Relaxed surfaces of CsRb2Sb2Cl9 (P-3m1)

Miller indices refer to the conventional cell with roughly a = 7.7 Å, c = 9.4 Å. A slab's termination, or an adsorbate's site, needn't be the most stable one. Unless it was free, the lattice is the bulk crystal's, which may come from another functional.

A (31-40) slab (54 Cl, 6 Cs, 12 Rb and 12 Sb atoms), relaxed in r2SCAN+rVV10 with the first 41 atoms held:
84
Lattice="9.1094 0 0 0 26.8064 0 0 0 30.0346" pbc="T T F"
Cl 5.973 12.322 12.633
Sb 1.763 25.775 12.618
Rb 6.066 25.775 12.618
Cl 0 4.64 12.916
Cl 0 18.043 12.916
Rb 3.044 10.31 13.213
Sb 7.346 10.31 13.213
Cl 3.136 23.764 13.199
Cl 5.973 2.59 13.46
Cl 5.973 16.018 13.547
Cl 0 8.248 13.809
Cs 0 21.651 13.809
Cl 3.136 0.478 14.07
Cl 3.136 13.906 14.157
Sb 1.763 6.186 14.404
Rb 6.066 6.186 14.404
Cl 5.973 19.539 14.418
Cl 0 11.857 14.702
Cl 0 25.26 14.702
Cl 3.136 4.174 14.985
Rb 3.044 17.527 14.999
Sb 7.346 17.527 14.999
Cl 5.973 9.807 15.246
Cl 5.973 23.236 15.333
Cs 0 2.062 15.594
Cl 0 15.465 15.594
Cl 3.136 7.695 15.856
Cl 3.136 21.123 15.943
Sb 1.763 13.403 16.19
Rb 6.066 13.403 16.19
Cl 5.973 26.756 16.204
Cl 0 5.671 16.487
Cl 0 19.074 16.487
Cl 3.136 11.391 16.77
Rb 3.044 24.744 16.785
Sb 7.346 24.744 16.785
Cl 5.973 17.024 17.032
Cl 5.973 3.646 17.119
Cs 0 9.279 17.38
Cl 0 22.682 17.38
Cl 3.136 14.912 17.642
Cl 5.702 21.076 8.558
Cl 3.332 18.414 8.774
Cl 5.655 24.533 9.44
Cl 9.089 16.638 9.496
Sb 7.303 22.655 9.554
Rb 3.021 22.407 10.14
Cl 5.748 1.54 10.209
Cl 8.987 20.628 10.157
Sb 1.703 18.242 10.593
Cl 3.083 26.381 10.639
Rb 6.148 18.674 10.92
Cl 5.633 4.994 11.102
Cl 0.122 24.107 11.113
Sb 7.184 3.094 11.399
Cl 2.919 16.351 11.599
Cl 6.324 22.179 11.721
Rb 2.941 2.93 11.778
Cl 5.85 8.809 11.978
Cl 8.955 1.085 12.155
Cs 9.025 14.628 12.197
Cl 3.19 19.847 12.175
Cl 3.124 6.789 12.429
Rb 6.046 20.697 17.68
Cl 2.953 1.385 17.804
Cl 5.856 7.073 17.783
Cl 8.926 12.847 18.149
Sb 1.741 20.563 18.072
Rb 2.894 4.549 18.293
Cl 8.909 26.275 18.442
Cl 3.139 18.525 18.481
Sb 7.194 5.097 18.651
Cl 5.945 24.168 18.817
Cs 0.186 16.551 18.927
Cl 8.731 3.014 19.148
Rb 5.877 0.944 19.464
Cl 3.195 22.042 19.479
Cl 9.043 19.995 20.032
Cl 2.978 25.591 20.148
Sb 1.622 0.812 20.164
Cl 5.565 4.511 20.373
Cs 0.123 23.513 20.731
Cl 3.335 2.042 21.451
Cl 0.307 26.715 22.117

A (21-30) slab (45 Cl, 5 Cs, 10 Rb and 10 Sb atoms), relaxed in r2SCAN+rVV10 with the first 30 atoms held:
70
Lattice="9.1094 0 0 0 19.6705 0 0 0 30.0913" pbc="T T F"
Cl 0 0.703 12.612
Cl 0 10.538 12.612
Sb 1.763 18.265 13.018
Rb 6.066 18.265 13.018
Cl 5.973 8.464 13.057
Cl 3.136 16.209 13.413
Cl 3.136 6.306 13.473
Cl 0 4.215 13.829
Cs 0 14.05 13.829
Cl 5.973 2.125 14.185
Cl 5.973 11.891 14.244
Rb 3.044 9.835 14.64
Sb 7.346 9.835 14.64
Cl 3.136 19.636 14.6
Cl 0 7.728 15.046
Cl 0 17.563 15.046
Sb 1.763 5.62 15.451
Rb 6.066 5.62 15.451
Cl 5.973 15.49 15.491
Cl 3.136 3.564 15.847
Cl 3.136 13.331 15.906
Cs 0 1.405 16.262
Cl 0 11.24 16.262
Cl 5.973 9.15 16.619
Cl 5.973 18.917 16.678
Cl 3.136 6.991 17.034
Rb 3.044 16.86 17.074
Sb 7.346 16.86 17.074
Cl 0 4.918 17.479
Cl 0 14.753 17.479
Cl 3.357 11.225 8.534
Cl 5.652 13.971 8.566
Cl 0.025 9.419 9.072
Cs 8.786 0.155 9.27
Cl 5.925 17.544 9.53
Sb 7.367 15.406 9.585
Cl 0.032 3.522 10.178
Cl 8.876 13.363 10.166
Sb 1.699 10.904 10.326
Rb 3.101 15.125 10.307
Cl 5.886 1.523 10.605
Rb 6.097 11.235 10.752
Cl 0.226 16.851 11.07
Cl 3.131 19.083 11.083
Cl 2.914 8.972 11.171
Cs 9.045 6.981 11.479
Cl 6.339 15.014 11.741
Cl 5.976 4.945 11.879
Cl 3.202 12.411 12.021
Sb 7.37 2.905 12.101
Rb 3.07 2.74 12.439
Rb 6.046 12.748 17.662
Cl 6.352 2.888 18.075
Cl 3.109 10.471 18.139
Sb 1.761 12.579 18.085
Cl 2.805 0.608 18.397
Cs 0.044 8.606 18.46
Cl 8.987 18.496 18.794
Cl 5.916 6.159 18.948
Cl 5.887 16.219 18.971
Rb 3.19 3.904 19.214
Cl 3.353 13.807 19.519
Sb 7.45 4.347 19.682
Cl 0.123 11.656 19.908
Rb 5.979 19.612 19.946
Cl 0.15 2.298 20.013
Cl 3.14 17.63 20.486
Sb 1.726 19.6 20.482
Cl 5.907 3.518 21.379
Cl 3.422 1.319 21.646

A (31-40) slab (54 Cl, 6 Cs, 12 Rb and 12 Sb atoms), relaxed in r2SCAN+rVV10 with the first 38 atoms held:
84
Lattice="9.1094 0 0 0 26.8064 0 0 0 29.4031" pbc="T T F"
Cl 3.136 6.689 12.371
Cl 5.973 12.322 12.633
Sb 1.763 25.775 12.618
Rb 6.066 25.775 12.618
Cl 0 4.64 12.916
Cl 0 18.043 12.916
Rb 3.044 10.31 13.213
Sb 7.346 10.31 13.213
Cl 3.136 23.764 13.199
Cl 5.973 2.59 13.46
Cl 5.973 16.018 13.547
Cl 0 8.248 13.809
Cs 0 21.651 13.809
Cl 3.136 0.478 14.07
Cl 3.136 13.906 14.157
Sb 1.763 6.186 14.404
Rb 6.066 6.186 14.404
Cl 5.973 19.539 14.418
Cl 0 11.857 14.702
Cl 0 25.26 14.702
Cl 3.136 4.174 14.985
Rb 3.044 17.527 14.999
Sb 7.346 17.527 14.999
Cl 5.973 9.807 15.246
Cl 5.973 23.236 15.333
Cs 0 2.062 15.594
Cl 0 15.465 15.594
Cl 3.136 7.695 15.856
Cl 3.136 21.123 15.943
Sb 1.763 13.403 16.19
Rb 6.066 13.403 16.19
Cl 5.973 26.756 16.204
Cl 0 5.671 16.487
Cl 0 19.074 16.487
Cl 3.136 11.391 16.77
Rb 3.044 24.744 16.785
Sb 7.346 24.744 16.785
Cl 5.973 17.024 17.032
Cl 5.649 21.213 8.484
Cs 8.844 0.176 8.794
Cl 3.317 18.698 8.863
Cl 5.986 24.827 9.214
Cl 0.057 3.636 9.362
Sb 7.362 22.659 9.445
Cl 0.138 16.616 9.496
Cl 5.904 1.658 9.946
Cl 8.788 20.623 10.214
Rb 3.033 22.25 10.182
Cs 8.847 7.3 10.466
Cl 3.109 26.459 10.614
Sb 1.648 18.262 10.671
Cl 0.264 24.169 10.846
Cl 5.957 5.163 10.896
Rb 5.961 18.587 11.087
Cl 0.144 10.696 11.199
Sb 7.372 3.165 11.321
Cl 3.001 16.471 11.593
Cl 6.298 22.456 11.613
Rb 3.066 3.043 11.681
Cl 5.898 8.696 11.858
Cl 9.069 1.013 12.101
Cs 0.014 14.336 12.189
Cl 3.084 19.956 12.354
Cl 6.333 3.725 17.227
Cs 0.055 9.525 17.17
Cl 9.093 22.666 17.279
Cl 3.247 14.896 17.5
Rb 6.153 20.562 17.592
Cl 2.818 1.485 17.783
Cl 5.919 7.052 17.848
Sb 1.913 20.581 17.981
Cl 8.992 12.685 18.101
Rb 3.165 4.854 18.289
Cl 3.342 18.669 18.332
Cl 9.029 26.485 18.315
Sb 7.436 5.305 18.712
Cl 5.962 24.322 18.787
Cl 0.109 3.234 19.222
Cl 3.419 22.129 19.169
Rb 6.015 1.016 19.383
Sb 1.735 0.986 19.912
Cl 3.196 25.854 20.098
Cl 5.886 4.612 20.468
Cl 3.389 2.496 20.962

A (21-31) slab (45 Cl, 5 Cs, 10 Rb and 10 Sb atoms), relaxed in r2SCAN+rVV10 with the first 26 atoms held:
70
Lattice="11.7583 0 0 0.0058 15.7737 0 0 0 29.556" pbc="T T F"
Cl 10.634 3.607 12.835
Sb 10.398 11.252 12.755
Cl 4.786 11.429 12.892
Rb 11.757 7.007 13.209
Cl 5.78 14.862 13.223
Cl 7.057 2.63 13.602
Cl 1.181 10.517 13.602
Cl 8.341 6.172 13.982
Rb 2.364 14.026 13.996
Cl 9.334 9.604 14.313
Cl 3.481 1.653 14.37
Sb 3.722 9.782 14.449
Cs 4.707 5.259 14.778
Cl 10.589 13.146 14.778
Sb 5.691 0.736 15.107
Cl 0.079 0.914 15.243
Cl 5.933 8.865 15.186
Cl 1.073 4.346 15.574
Rb 7.056 12.265 15.56
Cl 8.233 0.001 15.954
Cl 2.356 7.888 15.954
Rb 9.415 3.511 16.347
Cl 3.64 11.43 16.333
Cl 10.538 6.911 16.721
Cl 4.633 14.862 16.664
Sb 10.78 15.04 16.801
Cl 3.304 0.583 8.353
Cl 3.076 4.017 8.748
Sb 1.652 14.973 9.519
Rb 11.681 3.851 9.72
Cl 1.14 7.028 9.677
Cl 8.685 2.476 10.173
Sb 3.448 6.05 10.15
Cs 2.064 10.441 10.372
Cl 9.538 6.173 10.57
Cl 3.446 13.839 10.597
Cl 10.456 9.494 10.935
Cl 5.74 5.115 11.113
Cl 0.102 13.417 11.115
Cl 1.337 0.895 11.186
Rb 4.798 1.917 11.162
Sb 8.441 4.432 12.035
Cl 2.414 4.816 11.958
Cl 3.83 8.011 12.03
Rb 7.211 8.581 12.068
Cl 8.151 12.088 12.103
Cs 9.422 0.015 12.668
Cl 5.683 2.558 17.008
Cl 1.276 14.139 17.35
Cs 11.725 10.486 17.375
Cl 7.008 6.033 17.569
Sb 0.991 6.061 17.658
Rb 2.299 2.035 17.841
Cl 8.175 9.879 17.852
Cl 9.463 13.141 18.341
Cl 3.467 5.176 18.388
Cl 10.768 0.958 18.59
Rb 4.758 8.329 18.579
Cl 5.888 12.18 18.863
Cl 11.568 4.395 19.047
Cs 7.049 15.644 19.321
Sb 5.982 4.213 19.368
Cl 1.05 7.863 19.475
Cl 8.265 3.264 19.655
Rb 9.246 6.937 19.855
Sb 8.052 11.151 19.925
Cl 10.26 10.036 20.513
Cl 4.837 2.249 20.573
Cl 6.822 9.29 20.948
Cl 6.23 5.795 21.209

A (21-31) slab (72 Cl, 8 Cs, 16 Rb and 16 Sb atoms), relaxed in r2SCAN+rVV10 with the first 26 atoms held:
112
Lattice="11.7583 0 0 0.0058 15.7737 0 0 0 36.6094" pbc="T T F"
Rb 9.415 3.511 16.347
Cl 3.64 11.43 16.333
Cl 10.538 6.911 16.721
Cl 4.633 14.862 16.664
Sb 10.78 15.04 16.801
Cl 5.882 2.63 17.129
Cs 0.006 10.517 17.129
Sb 0.99 5.994 17.458
Cl 1.232 14.123 17.537
Cl 7.137 6.172 17.595
Rb 2.349 1.75 17.911
Cl 8.13 9.605 17.925
Cl 3.532 5.259 18.305
Cl 9.414 13.146 18.305
Cl 10.691 0.914 18.684
Rb 4.714 8.769 18.698
Cl 11.685 4.347 19.015
Cl 5.837 12.17 19.072
Sb 6.073 4.525 19.152
Cs 7.057 0.002 19.48
Cl 1.181 7.889 19.48
Sb 8.048 11.252 19.809
Cl 8.283 3.607 19.888
Cl 2.436 11.43 19.946
Rb 9.406 7.008 20.262
Cl 3.429 14.863 20.276
Cl 3.195 0.77 8.436
Cl 3.247 4.139 8.862
Sb 1.51 15.13 9.533
Cl 1.274 7.152 9.599
Rb 0.147 3.925 9.797
Cl 9.006 2.428 10.076
Sb 3.57 6.239 10.178
Cs 1.938 10.581 10.384
Cl 9.693 6.142 10.619
Cl 3.269 13.927 10.582
Cl 10.385 9.472 10.959
Cl 11.663 13.534 10.996
Cl 5.81 5.261 11.248
Cl 1.232 0.972 11.288
Rb 4.656 2.052 11.255
Sb 8.536 4.332 11.923
Cl 3.995 8.316 11.895
Cl 2.496 5.115 12.046
Rb 7.331 8.494 12.085
Cl 7.969 11.971 12.226
Cs 9.346 15.765 12.612
Sb 10.3 11.33 12.71
Cl 10.663 3.59 12.92
Cl 4.614 11.755 12.983
Cl 5.702 15.044 13.071
Rb 11.625 7.021 13.505
Cl 7.131 2.619 13.569
Cl 1.125 10.679 13.655
Cl 8.367 5.985 13.916
Rb 2.363 14.062 14.248
Cl 3.45 1.763 14.4
Cl 9.519 9.696 14.35
Sb 3.725 9.9 14.415
Cl 10.435 13.096 14.712
Cs 4.837 5.337 14.97
Cl 0.091 0.878 15.143
Cl 5.961 9.033 15.121
Sb 5.681 0.784 15.159
Cl 1.07 4.339 15.51
Cl 2.414 7.906 15.786
Rb 7.062 12.28 15.872
Cl 8.172 15.744 15.946
Cl 10.527 10.414 20.646
Cl 4.806 2.76 20.729
Cl 5.995 6.207 20.943
Rb 0.043 14.033 21.195
Cl 1.12 1.637 21.307
Cl 6.96 9.593 21.261
Sb 1.387 9.814 21.589
Cl 8.098 13.021 21.851
Cl 9.412 0.783 22.131
Cs 2.31 5.262 22.123
Sb 3.33 0.776 22.197
Cl 3.633 8.989 22.266
Cl 10.524 4.512 22.508
Rb 4.712 12.355 22.825
Cl 5.832 15.754 23.038
Cl 0.302 8.092 23.305
Cl 1.257 11.547 23.318
Rb 7.114 3.818 23.404
Cl 2.298 14.846 23.64
Cl 8.253 7.173 23.676
Sb 8.44 15.011 23.907
Cl 3.11 2.445 24.253
Cs 9.406 10.545 24.399
Cl 10.708 14.185 24.465
Rb 11.525 2.114 24.564
Cl 4.718 6.01 24.628
Sb 10.442 6.187 24.698
Cl 5.88 9.932 25.022
Cl 8.457 1.03 25.576
Cl 1.022 5.189 25.558
Cl 7.152 13.214 25.551
Rb 2.645 8.404 25.68
Cl 9.175 4.49 25.971
Cl 3.541 12.164 26.019
Cs 4.651 15.652 26.393
Cl 5.954 3.267 26.62
Sb 3.69 4.21 26.551
Cl 10.36 7.846 26.598
Rb 6.978 7.064 26.856
Sb 5.759 11.207 27.099
Cl 7.989 10.158 27.645
Cl 2.847 2.388 28.041
Cl 4.587 9.327 28.149
Cl 4.111 5.849 28.295

A (13-41) slab (54 Cl, 6 Cs, 12 Rb and 12 Sb atoms), relaxed in r2SCAN+rVV10 with the first 36 atoms held:
84
Lattice="11.7583 0 0 4.6952 21.1628 0 0 0 29.1699" pbc="T T F"
Cl 8.176 13.934 12.303
Cl 5.984 0.635 12.507
Rb 14.111 11.231 12.539
Cl 8.227 8.622 12.833
Cl 4.695 19.204 12.833
Rb 2.343 6.014 13.126
Cl 10.469 16.61 13.158
Cl 8.277 3.311 13.362
Cl 4.775 13.902 13.447
Sb 10.386 14.126 13.464
Cs 2.35 0.784 13.709
Cl 10.577 11.366 13.709
Sb 10.768 8.606 13.954
Cl 4.622 8.829 13.97
Cl 12.877 19.42 14.056
Cl 10.685 6.122 14.259
Rb 7.053 16.718 14.291
Cl 4.701 3.528 14.585
Cl 12.928 14.109 14.585
Cl 10.475 0.934 14.91
Rb 7.044 11.501 14.878
Cl 12.978 8.798 15.114
Cl 9.476 19.389 15.2
Sb 15.087 19.613 15.216
Cs 7.051 6.271 15.461
Cl 15.278 16.853 15.461
Sb 3.711 14.092 15.706
Cl 9.323 14.316 15.723
Cl 1.124 3.744 15.808
Rb 7.059 1.042 16.044
Cl 3.628 11.609 16.012
Cl 9.402 9.015 16.337
Cl 5.87 19.596 16.337
Rb 11.745 16.988 16.631
Cl 3.418 6.421 16.663
Cl 5.921 14.285 16.867
Cl 7.367 18.336 8.397
Cs 4.783 5.701 8.886
Cl 10.376 3.15 9.057
Cl 7.245 8.107 9.354
Cl 12.87 5.645 9.647
Sb 0.97 3.171 9.798
Cl 7.114 3.127 9.943
Rb 9.164 16.213 10.18
Cl 0.861 0.418 10.318
Sb 5.92 18.785 10.383
Cs 9.246 10.914 10.495
Cl 3.426 8.479 10.587
Cl 11.557 13.956 10.853
Cl 3.435 3.263 11.044
Cl 5.87 16.356 10.961
Rb 9.264 5.789 11.069
Cl 5.788 11.174 11.456
Cl 11.782 8.479 11.59
Rb 9.514 0.843 11.689
Sb 5.705 8.67 11.686
Cl 7.928 19.069 11.666
Cl 11.914 3.371 12.061
Cl 5.85 5.911 12.1
Sb 5.998 3.116 12.257
Cs 14.122 16.358 12.301
Cl 3.637 1.037 17.007
Cl 9.268 3.835 16.992
Sb 3.371 4 17.094
Cs 11.797 11.728 17.165
Cl 14.028 19.791 17.396
Cl 6.042 9.455 17.488
Cl 8.531 17.037 17.472
Sb 8.508 19.531 17.458
Cl 5.938 3.92 17.929
Rb 11.592 6.578 17.889
Rb 11.68 1.544 18.04
Cl 14.175 14.176 18.069
Cl 8.418 11.915 18.166
Cl 10.776 19.715 18.349
Cl 8.439 6.534 18.829
Sb 8.266 9.562 18.916
Rb 5.019 12.084 19.101
Cl 8.523 1.404 19.169
Cl 2.232 4.228 19.225
Sb 8.406 3.926 19.283
Cl 10.81 9.607 19.629
Cl 10.736 4.044 20.078
Cl 7.122 10.32 20.964

A (01-11) slab (18 Cl, 2 Cs, 4 Rb and 4 Sb atoms), relaxed in r2SCAN+rVV10 with the first 8 atoms held:
28
Lattice="7.4348 0 0 -3.7174 11.1552 0 0 0 26.8958" pbc="T T F"
Sb 3.717 7.634 13.306
Cl 1.859 5.575 13.448
Cl 5.576 5.575 13.448
Cl -1.904 9.359 13.369
Cl 1.904 9.359 13.369
Cl 1.813 1.79 13.527
Cl 5.621 1.79 13.527
Sb 0 3.515 13.589
Sb -0.011 11.068 8.367
Cl 5.553 1.692 8.587
Cl -1.763 9.253 8.672
Cl 1.671 9.409 8.652
Cl 3.372 0.294 10.728
Cl 3.593 7.402 10.711
Rb 7.353 0.022 10.908
Cl 0.103 3.587 10.928
Cs 3.827 3.777 10.947
Rb -0.048 7.522 11.051
Rb 3.669 3.627 15.845
Cs 0.109 7.372 15.949
Cl 3.82 7.562 15.968
Rb 3.636 11.127 15.987
Cl -0.124 3.747 16.184
Cl -0.346 10.856 16.168
Cl 5.388 1.74 18.244
Cl 1.954 1.896 18.223
Cl 1.835 9.457 18.309
Sb 3.707 0.081 18.529

A (11-21) slab (27 Cl, 3 Cs, 6 Rb and 6 Sb atoms), relaxed in r2SCAN+rVV10 with the first 16 atoms held:
42
Lattice="11.7583 0 0 4.7068 10.7751 0 0 0 28.9917" pbc="T T F"
Cl 8.233 1.54 12.775
Cl 4.707 6.928 12.775
Rb 4.699 0.51 13.346
Cl 12.889 5.807 13.311
Sb 3.341 4.751 13.83
Cl 5.99 10.301 13.918
Cl 9.487 4.895 14.002
Cl 5.882 3.849 14.496
Cs 14.115 9.237 14.496
Cl 2.277 2.804 14.99
Cl 10.481 8.173 15.074
Sb 8.423 2.947 15.162
Rb 7.065 7.188 15.646
Cl 10.634 1.892 15.681
Cl 7.057 0.771 16.217
Cl 3.532 6.159 16.217
Cl 12.53 9.632 8.268
Rb 9.402 9.109 9.251
Cl 6.586 7.605 9.408
Cl 5.831 1.343 10.016
Sb 8.136 0.28 10.249
Cl 2.489 0.289 10.645
Cl 15.254 10.191 11.037
Cs 6.794 4.643 11.233
Sb 6.074 9.037 11.609
Cl 11.84 9.314 11.586
Cl 3.395 3.446 11.698
Cl 8.275 8.106 12.387
Rb 11.884 2.263 12.561
Rb 11.868 5.04 16.685
Cl 8.232 10.393 16.753
Cl 8.357 4.174 17.314
Sb 10.523 9.263 17.256
Cl 4.754 9.16 17.478
Cs 4.728 3.044 17.646
Cl 12.763 8.081 17.607
Cl 9.319 7.317 18.264
Sb 3.642 7.183 18.808
Cl 5.866 6.124 18.852
Cl 2.497 4.869 19.436
Rb 6.96 9.162 19.681
Cl 4.187 8.199 21.042
